Relaxed structures: amorphous SiO2/HfO2 with an oxide layer of 75% W and 25% Te

Each slab has the added oxide between SiO2 below and HfO2 above. Learned potentials melted, quenched and relaxed it. DFT then relaxed only its middle, for up to 12 steps.

A slab (Hf24O118Si24Te2W6), relaxed in r2SCAN:
174
Lattice="10.5 0 0 0 10.5 0 0 0 30" pbc="T T F"
O 0.797 4.043 5.047
O 8.543 4.627 5.023
O 10.306 6.548 5.045
O 1.223 1.496 5.054
O 3.434 2.932 5.338
O 5.775 4.204 5.284
O 0.224 9.252 5.383
Si 10.056 5 5.527
Si 1.808 2.898 5.663
Si 1.114 0.074 5.835
Si 7.151 4.893 5.847
O 6.842 6.506 5.879
O 2.092 7.518 5.875
Si 0.482 7.724 5.927
O 2.669 10.062 5.889
Si 4.738 3.371 6.241
O 4.549 8.046 6.185
Si 3.081 8.616 6.523
Si 5.918 7.465 6.816
O 5.706 2.26 7.011
O 0.391 0.531 7.203
O 10.038 4.964 7.159
O 1.788 3.089 7.301
O 7.397 4.171 7.294
O 6.677 8.809 7.298
O 8.363 1.619 7.388
O 4.088 4.281 7.437
O 0.072 7.45 7.503
Si 7.131 2.637 7.778
Si 9.507 0.617 8.011
O 5.611 6.534 8.108
O 2.691 8.867 8.088
O 8.942 9.605 8.116
Si 2.647 4.184 8.173
O 1.87 5.605 8.162
Si 0.286 5.98 8.183
Si 7.537 9.067 8.643
O 3.081 0.828 8.97
O 7.785 7.548 9.233
O 9.981 1.269 9.429
O 6.842 2.484 9.362
Si 2.819 9.769 9.413
Si 6.421 6.682 9.486
O 2.867 3.51 9.62
O 10.191 5.949 9.665
O 6.611 9.768 9.787
Si 3.14 1.993 10.121
O 6.711 5.275 10.151
O 1.489 9.378 10.269
O 5.527 7.484 10.549
O 4.039 9.55 10.451
Si 0.148 1.763 10.807
O 4.638 2.033 10.838
Si 5.515 9.065 10.824
O 1.786 1.523 10.943
Si 6.279 2.283 10.868
O 10.488 3.338 11.122
Si 10.013 6.304 11.218
O 10.211 7.888 11.516
O 7.068 1.077 11.607
Si 7.124 5.063 11.707
Si 1.13 8.712 11.712
O 6.834 3.487 11.812
O 8.646 5.657 11.804
O 9.743 1.042 11.969
O 0.689 5.548 12.132
O 2.215 7.574 12.138
O 5.722 9.239 12.403
Si 8.289 0.883 12.669
O 3.681 5.481 12.773
O 6.25 5.752 12.872
O 1.063 9.845 12.867
Te 0.137 3.766 13.099
O 8.102 9.881 13.243
O 1.569 2.531 13.306
W 2.193 6.258 13.542
Si 6.664 9.306 13.716
Te 2.186 0.677 13.811
O 8.149 1.903 13.915
W 5.049 5.176 14.224
O 5.046 3.482 14.288
O 1.17 4.899 14.334
O 8.182 4.563 14.467
O 6.775 8.02 14.634
O 1.88 7.557 14.706
O 5.949 10.46 14.682
O 3.444 5.837 15.051
O 1.451 0.621 15.412
W 8.29 3.119 15.396
O 9.975 2.875 15.637
O 5.935 5.668 15.72
O 6.731 2.109 16.189
W 6.147 0.443 16.46
Hf 6.331 7.534 16.538
O 4.463 7.86 16.531
Hf 2.469 7.321 16.738
O 7.395 9.65 16.781
O 4.489 0.146 16.966
O 1.142 8.768 16.95
O 7.988 3.978 17.148
O 1.386 5.807 17.409
O 7.692 6.487 17.725
O 5.449 3.132 18.477
O 10.109 3.18 18.514
O 6.368 0.607 18.59
O 3.531 5.898 18.63
O 2.916 8.419 18.6
O 6.175 8.463 18.606
Hf 0.92 9.64 18.644
O 9.722 0.473 18.715
W 8.01 4.936 18.669
O 9.569 8.48 18.669
O 2.838 3.446 18.828
O 2.627 0.442 18.851
Hf 0.996 4.517 18.876
O 9.68 5.651 18.984
Hf 4.385 9.797 18.989
Hf 8.05 9.777 19.029
O 6.136 5.411 19.12
W 4.442 4.388 19.306
O 7.805 3.324 19.843
Hf 9.815 1.978 20.096
Hf 6.245 1.992 20.155
Hf 2.806 7.188 20.229
Hf 2.581 1.88 20.276
Hf 6.244 7.229 20.277
Hf 9.748 7.284 20.254
O 1.03 8.36 20.288
O 4.512 8.402 20.542
O 4.552 0.669 20.57
O 7.939 0.753 20.626
O 1.01 3.133 20.56
O 1.146 5.849 20.569
O 7.925 8.457 20.561
O 0.919 0.653 20.702
O 7.976 5.942 20.661
O 4.509 3.267 20.786
O 4.465 5.822 20.785
O 2.741 1.792 22.347
O 6.247 1.793 22.348
O 9.735 1.796 22.352
O 2.751 7.047 22.353
O 6.245 7.045 22.356
O 9.745 7.048 22.361
O 2.745 4.519 22.538
O 6.245 4.518 22.547
O 2.741 9.767 22.546
O 6.245 9.765 22.549
O 9.742 4.522 22.55
O 9.74 9.768 22.553
Hf 0.991 0.384 22.836
Hf 4.494 0.381 22.83
Hf 7.991 0.385 22.837
Hf 0.996 5.638 22.837
Hf 4.495 5.636 22.835
Hf 7.993 5.637 22.843
Hf 2.743 3.05 23.929
Hf 6.242 3.045 23.934
Hf 9.741 3.049 23.937
Hf 2.744 8.298 23.94
Hf 6.243 8.297 23.943
Hf 9.742 8.301 23.947
O 0.991 1.757 24.304
O 4.494 1.753 24.299
O 7.989 1.754 24.31
O 1.001 7.006 24.311
O 4.494 7.003 24.313
O 7.992 7.005 24.319
O 0.996 4.198 24.359
O 4.49 4.195 24.36
O 7.991 4.196 24.367
O 0.992 9.449 24.367
O 4.492 9.447 24.363
O 7.991 9.448 24.371

A slab (Hf24O118Si24Te2W6), relaxed in r2SCAN:
174
Lattice="10.5 0 0 0 10.5 0 0 0 31" pbc="T T F"
O 4.267 8.167 5.431
O 5.078 5.465 5.484
O 4.216 2.88 5.559
O 3.462 0.288 5.674
O 9.48 2.924 5.871
O 6.843 3.628 5.923
O 1.594 2.156 5.953
Si 5.203 6.975 6.11
O 1.657 8.867 6.07
Si 3.172 1.799 6.23
Si 5.261 3.991 6.184
O 6.788 7.422 6.212
Si 3.259 9.254 6.181
O 10.28 0.239 6.306
O 8.656 5.58 6.393
O 9.494 8.159 6.442
Si 0.085 1.847 6.502
Si 8.335 3.964 6.498
Si 0.212 9.227 6.793
Si 8.275 7.118 6.874
O 4.516 6.729 7.55
O 3.427 1.845 7.841
O 4.916 3.97 7.796
O 3.715 9.208 7.751
O 0.013 2.103 8.104
O 8.313 3.641 8.078
O 0.502 9.185 8.412
O 8.092 7.309 8.494
Si 3.869 7.798 8.549
Si 4.4 2.756 8.77
Si 9.313 2.744 8.972
O 2.362 7.375 8.977
O 5.733 1.923 9.165
O 10.444 6.825 9.441
Si 1.009 8.031 9.45
O 8.548 1.468 9.67
Si 8.897 6.969 9.858
O 4.598 7.907 9.964
O 4 3.129 10.293
O 9.895 3.537 10.27
O 8.399 5.577 10.447
Si 5.212 2.061 10.738
Si 8.725 0.64 11.043
O 1.267 8.544 10.953
O 8.881 7.982 11.139
O 7.513 10.056 11.145
O 10.212 0.051 11.22
O 4.511 0.724 11.163
Si 9.253 4.559 11.348
Si 4.834 7.762 11.541
O 6.429 7.572 11.596
O 6.155 2.585 11.884
Si 7.595 8.624 11.907
Si 0.896 9.748 11.949
O 2.207 0.144 12.156
O 10.434 5.079 12.35
Si 3.793 0.074 12.426
O 8.546 1.528 12.373
O 8.131 4.063 12.383
O 4.102 6.615 12.443
O 4.471 9.107 12.363
Si 7.496 2.655 12.766
O 0.455 9.214 13.439
O 7.561 8.835 13.521
O 4.067 0.833 13.811
O 2.048 3.936 13.855
Si 3.965 7.012 14.042
W 0.327 4.542 14.118
O 2.824 8.21 14.069
O 7.158 2.537 14.325
O 9.776 3.239 14.451
O 5.495 7.366 14.506
Si 6.574 8.55 14.802
O 3.358 5.973 15.067
O 10.367 5.971 15.061
Te 1.279 8.68 15.085
O 5.233 3.919 15.273
O 7.687 5.042 15.282
Si 6.787 3.645 15.412
Hf 3.283 3.997 15.443
O 5.747 9.768 15.378
Hf 4.085 0.456 15.728
O 10.239 10.44 15.685
O 7.726 7.904 15.901
O 2.413 9.876 15.994
O 3.048 2.14 16.238
O 1.124 3.834 16.334
W 8.002 6.235 16.644
O 7.263 3.165 16.876
O 5.383 1.168 17.111
W 9.763 0.275 17.317
O 7.995 0.621 17.324
O 3.263 4.428 17.58
O 6.585 6.034 17.578
W 1.901 3.294 17.902
O 9.273 5.918 17.862
O 0.044 1.767 18.08
W 6.685 1.884 18.137
O 9.993 9.257 18.171
O 5.015 8.859 18.595
O 5.412 3.188 18.788
O 2.776 2.06 18.938
O 1.107 4.181 19.276
O 7.907 2.436 19.432
Te 4.967 5.171 19.424
O 6.032 0.753 19.575
O 3.046 7.591 19.907
Hf 9.775 5.785 20.047
O 0.513 7.358 19.987
O 0.646 0.184 20.118
O 8.653 0.172 20.097
O 8.45 7.392 20.051
Hf 9.88 1.882 20.23
W 4.438 8.725 20.201
O 3.614 0.013 20.282
Hf 4.43 1.938 20.273
O 6.554 4.882 20.368
Hf 9.899 9.032 20.42
O 9.373 3.884 20.507
O 3.835 4.01 20.465
O 5.35 6.985 20.697
Hf 7.172 0.408 21.442
O 5.995 9.219 21.35
O 0.881 2.238 21.537
Hf 7.607 3.671 21.533
Hf 1.987 0.235 21.595
O 6.083 2.204 21.596
Hf 2.024 3.973 21.587
O 0.693 5.484 21.582
Hf 1.891 7.264 21.597
Hf 7.186 7.382 21.579
O 0.74 9.012 21.94
O 8.641 1.904 22.027
O 3.306 1.996 21.998
O 8.363 5.652 22.015
O 8.455 9.036 22.037
O 3.142 5.666 22.137
O 3.271 8.936 22.079
O 2.082 0.309 23.692
O 7.332 0.306 23.692
O 2.082 3.807 23.693
O 7.329 3.808 23.694
O 2.082 7.308 23.691
O 7.332 7.304 23.691
O 4.609 0.308 23.893
O 9.862 0.305 23.892
O 4.609 3.81 23.892
O 9.859 3.802 23.893
O 4.61 7.308 23.89
O 9.86 7.305 23.889
Hf 3.499 2.059 24.176
Hf 8.748 2.053 24.177
Hf 3.498 5.559 24.177
Hf 8.749 5.554 24.176
Hf 3.499 9.057 24.177
Hf 8.75 9.056 24.176
Hf 0.838 0.303 25.279
Hf 6.084 0.306 25.279
Hf 0.835 3.802 25.279
Hf 6.084 3.808 25.28
Hf 0.834 7.304 25.278
Hf 6.087 7.306 25.278
O 2.133 2.055 25.649
O 7.379 2.055 25.648
O 2.133 9.055 25.649
O 7.382 9.059 25.648
O 4.939 2.06 25.705
O 10.192 2.053 25.704
O 2.133 5.558 25.65
O 4.942 5.56 25.703
O 7.383 5.559 25.651
O 10.192 5.554 25.701
O 4.941 9.056 25.703
O 10.192 9.054 25.703

A slab (Hf24O118Si24Te2W6), relaxed in r2SCAN:
174
Lattice="10.5 0 0 0 10.5 0 0 0 31" pbc="T T F"
O 6.141 0.869 5.408
O 4.824 8.987 5.529
O 6.362 3.542 5.635
O 5.346 5.989 5.586
O 8.602 1.873 5.695
O 3.577 0.885 6.029
Si 7.016 2.098 6.035
Si 4.957 0.007 6.136
O 0.947 1.643 6.169
O 10.083 3.88 6.158
O 9.335 6.486 6.219
Si 5.143 7.518 6.196
O 1.465 5.712 6.263
Si 9.977 2.309 6.504
Si 5.979 4.816 6.565
Si 10.425 5.354 6.714
O 6.708 7.78 6.676
Si 2.174 0.802 6.849
O 1.809 9.721 6.821
Si 7.979 6.825 7.094
O 3.753 7.246 7.059
O 7.331 5.355 7.284
Si 2.366 6.455 7.413
O 6.782 2.084 7.648
O 5.356 10.391 7.734
O 5.014 4.557 7.845
O 1.222 7.476 7.959
O 9.706 1.882 8.05
Si 1.21 9.049 8.168
O 10.347 5.186 8.33
O 2.41 1.189 8.445
O 8.545 7.534 8.414
O 10.334 9.829 8.444
Si 6.513 0.741 8.505
O 2.702 5.34 8.54
O 7.905 10.429 8.523
Si 9.359 0.531 8.885
Si 4.13 4.897 9.161
O 2.08 9.39 9.515
Si 2.402 0.443 9.872
Si 10.148 4.985 9.915
O 6.103 1.157 9.976
O 4.066 3.565 10.099
O 4.606 6.107 10.127
Si 8.664 7.469 10.061
O 9.965 3.416 10.18
O 8.869 5.879 10.379
O 9.333 0.936 10.457
O 1.309 1.343 10.629
O 10.017 8.256 10.614
O 3.728 0.397 10.756
Si 10.4 2.063 10.926
O 0.885 5.434 10.867
O 7.394 8.029 10.911
Si 5.223 0.73 11.242
Si 4.205 3.356 11.719
Si 4.377 6.181 11.75
O 5.887 9.971 11.965
O 5.119 2.082 12.141
Si 10.492 8.62 12.147
O 2.705 3.081 12.233
O 2.842 6.377 12.217
Si 6.445 8.453 12.192
O 4.83 4.72 12.33
O 5.2 7.433 12.252
Si 1.31 5.898 12.361
O 0.017 2.458 12.485
O 1.247 9.684 12.543
O 0.434 7.19 12.826
O 9.256 9.354 12.815
Si 1.38 3.058 13.143
O 1.125 4.651 13.433
O 7.058 8.421 13.672
O 1.691 1.898 14.28
Te 1.518 10.467 14.342
Hf 8.437 9.467 14.586
O 10.316 10.428 14.992
O 7.267 0.425 15.3
O 4.631 10.283 15.485
O 5.155 4.996 15.835
O 8.974 7.993 15.844
O 0.372 5.949 16.181
W 5.771 0.729 16.337
O 9.563 3.492 16.527
O 4.56 2.195 16.701
O 6.889 2.663 16.742
O 1.764 3.108 16.935
O 1.19 8.438 16.958
W 10.185 7.518 17.09
W 5.474 4.002 17.173
W 0.678 4.473 17.331
O 3.622 7.824 17.468
O 2.704 0.248 17.723
O 8.967 0.926 17.778
Te 8.536 2.737 17.917
O 5.99 10.476 17.911
Hf 3.087 2.146 18.333
O 6.505 4.901 18.34
O 1.865 5.366 18.318
O 9.545 6.388 18.343
O 9.628 9.035 18.302
O 4.078 4.006 18.365
W 2.866 9.038 18.41
O 10.308 3.935 18.875
O 1.58 8.677 19.578
W 9.165 10.23 19.564
O 4.513 1.482 19.697
O 4.172 9.282 19.738
O 7.485 9.116 19.843
O 0.027 0.848 19.945
O 7.72 1.021 20.046
O 2.237 2.877 19.956
O 4.082 6.548 20.051
Hf 5.869 10.398 20.191
O 7.611 6.259 20.269
O 0.736 6.532 20.265
Hf 2.339 5.203 20.393
Hf 5.702 5.326 20.357
Hf 9.559 5.436 20.38
O 6.157 3.502 20.996
O 8.893 3.663 20.98
O 9.59 9.134 21.08
O 3.942 4.375 21.309
O 0.772 4.323 21.394
Hf 0.646 2.35 21.484
Hf 4.141 2.439 21.496
Hf 7.605 7.822 21.523
Hf 7.678 2.338 21.649
Hf 0.863 8.035 21.591
Hf 4.052 7.951 21.608
O 5.84 9.021 21.696
O 2.48 9.087 21.933
O 5.823 1.163 21.98
O 5.891 6.514 22.044
O 2.395 1.521 22.098
O 2.441 6.538 22.077
O 9.377 6.678 22.062
O 9.44 1.368 22.171
O 0.655 2.496 23.724
O 4.148 2.498 23.722
O 7.656 2.495 23.721
O 0.653 7.745 23.719
O 4.148 7.747 23.719
O 7.656 7.745 23.716
O 0.659 5.217 23.915
O 4.156 5.221 23.914
O 7.658 5.219 23.909
O 0.658 10.469 23.914
O 4.156 10.473 23.913
O 7.658 10.47 23.915
Hf 2.406 1.09 24.206
Hf 5.908 1.087 24.205
Hf 9.408 1.087 24.206
Hf 2.406 6.338 24.205
Hf 5.909 6.337 24.2
Hf 9.409 6.336 24.202
Hf 0.658 3.752 25.308
Hf 4.156 3.755 25.305
Hf 7.659 3.753 25.301
Hf 0.657 9 25.304
Hf 4.156 9.004 25.303
Hf 7.657 9 25.302
O 2.406 2.462 25.678
O 5.906 2.463 25.673
O 9.408 2.46 25.677
O 2.409 4.904 25.735
O 5.91 4.903 25.729
O 9.406 4.902 25.731
O 2.404 7.712 25.674
O 5.907 7.711 25.668
O 9.406 7.708 25.671
O 9.408 10.15 25.733
O 2.408 10.153 25.733
O 5.907 10.151 25.732

A slab (Hf24O118Si24Te2W6), relaxed in r2SCAN:
174
Lattice="10.5 0 0 0 10.5 0 0 0 31" pbc="T T F"
O 1.266 4.502 5.42
O 0.423 7.21 5.529
O 9.204 5.132 5.598
O 2.024 1.841 5.746
O 6.231 4.824 5.785
O 1.295 9.807 5.814
O 7.524 7.031 5.854
O 6.347 9.361 5.935
Si 0.225 5.643 5.985
O 9.134 9.117 5.969
O 3.734 3.728 6.129
Si 2.143 3.384 6.249
Si 7.704 5.474 6.192
Si 0.193 8.676 6.254
O 3.873 10.435 6.338
Si 7.675 8.526 6.416
Si 2.305 0.413 6.479
Si 4.957 4.532 6.814
Si 5.14 9.681 7.011
O 4.251 5.845 7.452
O 0.579 5.734 7.579
O 7.866 5.01 7.74
O 4.654 8.32 7.75
O 1.551 3.405 7.791
O 0.396 8.59 7.845
O 5.615 3.677 8.031
O 7.579 8.41 8.041
O 2.048 0.667 8.063
O 5.914 10.472 8.212
O 7.849 2.363 8.48
Si 4.088 7.032 8.54
Si 7.139 3.821 8.56
Si 1.022 4.642 8.703
O 2.556 7.418 8.89
Si 7.001 9.549 9.035
Si 1.189 8.236 9.194
O 8.32 10.434 9.326
Si 1.445 0.711 9.56
O 10.407 1.431 9.637
Si 8.723 1.456 9.606
O 10.217 4.662 9.702
O 2.218 4.824 9.821
O 4.836 6.576 9.865
O 0.134 7.31 10.022
O 1.378 9.636 10.01
O 7.069 4.377 10.069
O 2.686 1.435 10.361
O 6.496 8.847 10.389
Si 10.18 5.948 10.759
O 7.969 1.799 11.028
O 4.731 10.445 11.26
Si 3.916 1.325 11.448
O 5.228 2.388 11.408
O 8.713 5.975 11.413
Si 2.149 4.896 11.469
Si 7.365 5.098 11.486
Si 4.73 6.522 11.475
Si 5.597 9.186 11.691
O 0.822 5.715 11.88
Si 6.783 2.419 11.966
O 3.514 5.6 11.972
O 6.161 6.029 11.985
O 4.56 8.014 12.054
O 2.022 3.443 12.161
O 7.322 3.841 12.499
O 3.224 1.266 12.884
O 6.653 9.365 12.945
O 6.791 1.564 13.384
O 0.653 1.654 13.919
Te 2.258 2.642 13.904
W 7.432 0.042 14.15
O 9.246 0.001 14.296
O 1.02 4.233 14.796
Si 10.321 0.967 15.238
O 6.969 5.69 15.263
O 3.762 0.885 15.503
Te 5.151 5.153 15.507
O 4.638 7.043 15.551
O 6.668 10.427 15.627
O 0.951 0.171 16.034
O 9.338 1.941 16.002
W 1.573 4.205 16.54
O 3.105 5.1 16.532
O 8.912 6.491 16.528
O 1.97 2.448 16.716
W 2.704 0.581 16.824
Si 7.567 5.53 16.89
O 2.876 9.183 16.954
O 8.989 9.236 17.002
O 8.219 4.039 17.135
W 4.261 7.976 17.141
O 5.791 4.86 17.199
O 5.647 8.841 17.578
O 0.425 4.724 17.704
W 8.997 7.78 17.924
W 8.814 2.475 17.976
O 7.496 1.34 18.174
O 7.335 6.534 18.223
O 3.589 1.034 18.255
O 10.411 1.705 18.394
O 3.864 6.86 18.395
O 0.164 7.415 18.452
O 8.638 3.122 19.665
O 8.411 8.283 19.651
O 5.456 2.578 20.127
O 1.996 0.021 20.178
O 5.502 0.087 20.229
O 2.085 2.536 20.151
O 2.09 5.287 20.189
O 2.145 7.792 20.246
O 5.466 7.846 20.235
O 9.005 0.405 20.34
O 5.516 5.345 20.258
O 9.065 5.69 20.279
Hf 0.42 1.294 20.42
Hf 7.114 1.359 20.435
Hf 0.494 6.555 20.369
Hf 7.138 6.66 20.44
Hf 3.784 1.381 20.496
Hf 3.817 6.643 20.603
O 0.077 8.12 21.599
O 0.1 2.872 21.653
Hf 2.02 3.929 21.678
Hf 5.519 3.942 21.687
Hf 8.982 4.16 21.665
Hf 2.008 9.196 21.706
Hf 5.507 9.216 21.727
Hf 8.94 9.346 21.667
O 7.345 2.845 21.831
O 7.328 8.091 21.929
O 3.772 2.813 21.977
O 3.726 0.107 22.133
O 7.201 0.136 22.146
O 0.323 5.356 22.135
O 7.255 5.372 22.137
O 3.778 8.079 22.078
O 0.303 0.098 22.16
O 3.751 5.319 22.174
O 2.008 4.214 23.816
O 5.512 4.206 23.819
O 9.008 4.21 23.817
O 2.003 9.46 23.816
O 5.51 9.457 23.822
O 9 9.46 23.82
O 2.008 1.485 24.018
O 5.509 1.481 24.025
O 9.006 1.485 24.02
O 2.006 6.737 24.002
O 5.505 6.731 24.01
O 9.004 6.734 24.006
Hf 0.255 0.37 24.306
Hf 3.756 0.37 24.312
Hf 7.257 0.368 24.313
Hf 0.255 5.62 24.294
Hf 3.754 5.617 24.3
Hf 7.255 5.615 24.3
Hf 2.009 2.956 25.402
Hf 5.51 2.953 25.407
Hf 9.01 2.956 25.404
Hf 2.005 8.201 25.395
Hf 5.506 8.198 25.4
Hf 9.005 8.199 25.398
O 0.26 1.804 25.833
O 3.758 1.804 25.839
O 7.26 1.802 25.841
O 0.257 4.245 25.767
O 3.756 4.244 25.772
O 7.26 4.243 25.775
O 0.256 7.049 25.822
O 3.753 7.049 25.826
O 7.255 7.047 25.827
O 0.251 9.49 25.771
O 3.751 9.489 25.774
O 7.254 9.487 25.78

A slab (Hf24O118Si24Te2W6), relaxed in r2SCAN:
174
Lattice="10.5 0 0 0 10.5 0 0 0 31" pbc="T T F"
O 4.432 2.27 5.383
O 1.666 3.479 5.5
O 6.175 0.134 5.668
O 9.395 3.806 5.727
O 7.003 2.709 5.8
Si 5.783 1.675 6.11
Si 3.135 2.977 6.116
O 8.606 9.774 6.051
O 7.207 5.324 6.343
O 6.801 7.912 6.324
O 0.163 8.031 6.374
Si 0.353 3.848 6.451
Si 7.929 3.869 6.453
Si 7.053 9.508 6.494
O 0.58 0.2 6.608
O 3.737 4.37 6.681
O 2.503 6.864 6.827
Si 10.016 9.482 6.791
O 2.725 1.775 7.121
O 0.433 5.36 7.068
Si 6.63 6.561 7.229
Si 0.928 6.899 7.28
Si 3.577 5.791 7.426
O 5.041 6.431 7.518
Si 1.262 1.297 7.611
O 0.365 2.667 7.598
O 5.627 1.62 7.744
O 8.175 3.65 8.04
O 6.676 9.743 8.067
O 9.646 9.429 8.359
O 7.392 6.573 8.674
Si 6.426 0.661 8.802
O 0.65 7.372 8.836
O 2.892 5.455 8.858
O 1.536 0.612 9.039
O 7.923 1.244 9.065
Si 8.135 2.783 9.389
Si 10.197 8.506 9.561
O 1.324 3.946 10.126
Si 8.281 6.403 10.073
O 5.656 0.444 10.175
O 9.481 2.822 10.221
O 4.056 3.573 10.222
Si 2.78 4.599 10.211
O 9.555 5.371 10.203
O 6.838 3.252 10.303
Te 5.714 4.778 10.347
O 8.948 7.832 10.336
Si 1.36 0.227 10.619
Si 10.343 4.063 10.747
O 0.383 9.44 10.659
O 7.232 5.872 11.176
O 2.769 10.198 11.17
O 2.945 5.616 11.472
O 0.84 1.397 11.618
Si 5.644 0.469 11.788
O 4.816 1.769 12.294
O 0.073 3.814 12.348
O 7.114 0.616 12.42
O 4.899 9.646 12.364
Si 3.305 9.748 12.642
Si 1.02 2.534 12.777
O 2.59 2.99 12.799
W 3.969 5.662 13.086
O 4.898 7.087 13.11
O 5.304 4.341 13.231
O 2.512 8.465 13.199
Si 3.693 1.958 13.447
O 0.355 7.071 13.632
O 3.055 0.488 13.681
Si 7.43 0.969 13.986
Te 9.115 6.385 13.988
O 9.005 1.029 14.145
O 0.345 9.702 14.067
Si 1.218 8.356 14.208
O 0.79 2.051 14.297
O 6.861 2.452 14.37
O 2.96 5.665 14.454
O 8.279 7.956 14.496
Si 5.665 3.498 14.655
O 4.308 2.588 14.801
O 6.869 10.275 14.929
W 10.482 0.68 15.31
O 9.373 5.606 15.628
O 5.932 4.637 15.719
O 1.663 8.103 15.73
O 5.89 7.87 15.913
W 7.427 8.861 16.115
O 9.236 9.756 16.246
O 1.414 0.036 16.268
O 9.842 1.599 16.722
O 1.157 5.114 16.99
O 3.952 6.012 17.127
Hf 5.95 6.217 17.067
O 8.034 7.402 17.211
W 1.357 8.92 17.469
O 7.074 9.836 17.593
Hf 9.639 5.798 17.676
O 7.526 5.005 17.806
O 0.446 7.422 17.91
W 2.591 5.163 18.027
Hf 8.862 0.348 18.137
O 3.393 3.568 18.132
O 7.559 2.05 18.229
O 2.879 8.831 18.352
O 0.287 9.999 18.43
O 9.629 3.96 18.567
O 5.771 7.086 18.93
W 7.559 3.624 19.052
O 2.898 6.441 19.441
O 5.848 3.843 19.484
O 1.458 4.624 19.516
O 8.994 6.481 19.555
O 5.228 1.284 19.711
O 9.539 1.446 19.717
O 8.454 9.593 19.845
O 2.024 1.892 19.932
Hf 7.448 7.844 19.895
Hf 3.95 2.761 20.016
Hf 0.292 3.023 20.121
Hf 4.116 7.99 20.09
O 8.319 3.892 20.71
O 5.89 8.912 20.713
O 3.482 9.708 20.88
Hf 5.487 0.299 21.339
O 3.524 4.191 21.294
Hf 2.173 5.582 21.332
Hf 9.233 0.301 21.368
Hf 1.992 0.402 21.406
Hf 9.279 5.698 21.432
O 0.424 9.72 21.401
O 0.334 4.334 21.64
O 7.662 7.024 21.704
O 7.33 1.093 21.776
O 0.395 6.84 21.814
O 3.635 7.061 21.77
O 3.852 1.578 21.866
O 0.263 1.726 21.869
O 2.089 0.447 23.492
O 9.097 0.446 23.492
O 5.59 0.451 23.492
O 2.088 5.696 23.493
O 5.587 5.699 23.491
O 9.097 5.698 23.492
O 2.088 2.975 23.688
O 5.585 2.978 23.685
O 9.086 2.975 23.69
O 2.085 8.225 23.692
O 5.585 8.226 23.688
O 9.082 8.224 23.691
Hf 0.337 1.862 23.976
Hf 3.836 1.863 23.975
Hf 7.335 1.865 23.976
Hf 0.334 7.112 23.978
Hf 3.834 7.114 23.977
Hf 7.333 7.113 23.978
Hf 2.088 4.448 25.077
Hf 5.586 4.449 25.076
Hf 9.089 4.448 25.077
Hf 2.086 9.699 25.078
Hf 5.586 9.7 25.077
Hf 9.086 9.698 25.077
O 0.338 0.492 25.45
O 3.835 0.494 25.448
O 7.338 0.493 25.447
O 3.836 5.744 25.45
O 7.337 5.742 25.447
O 0.338 3.302 25.499
O 3.838 3.303 25.502
O 7.334 3.304 25.501
O 0.338 5.743 25.452
O 0.333 8.552 25.502
O 3.836 8.554 25.503
O 7.332 8.552 25.505
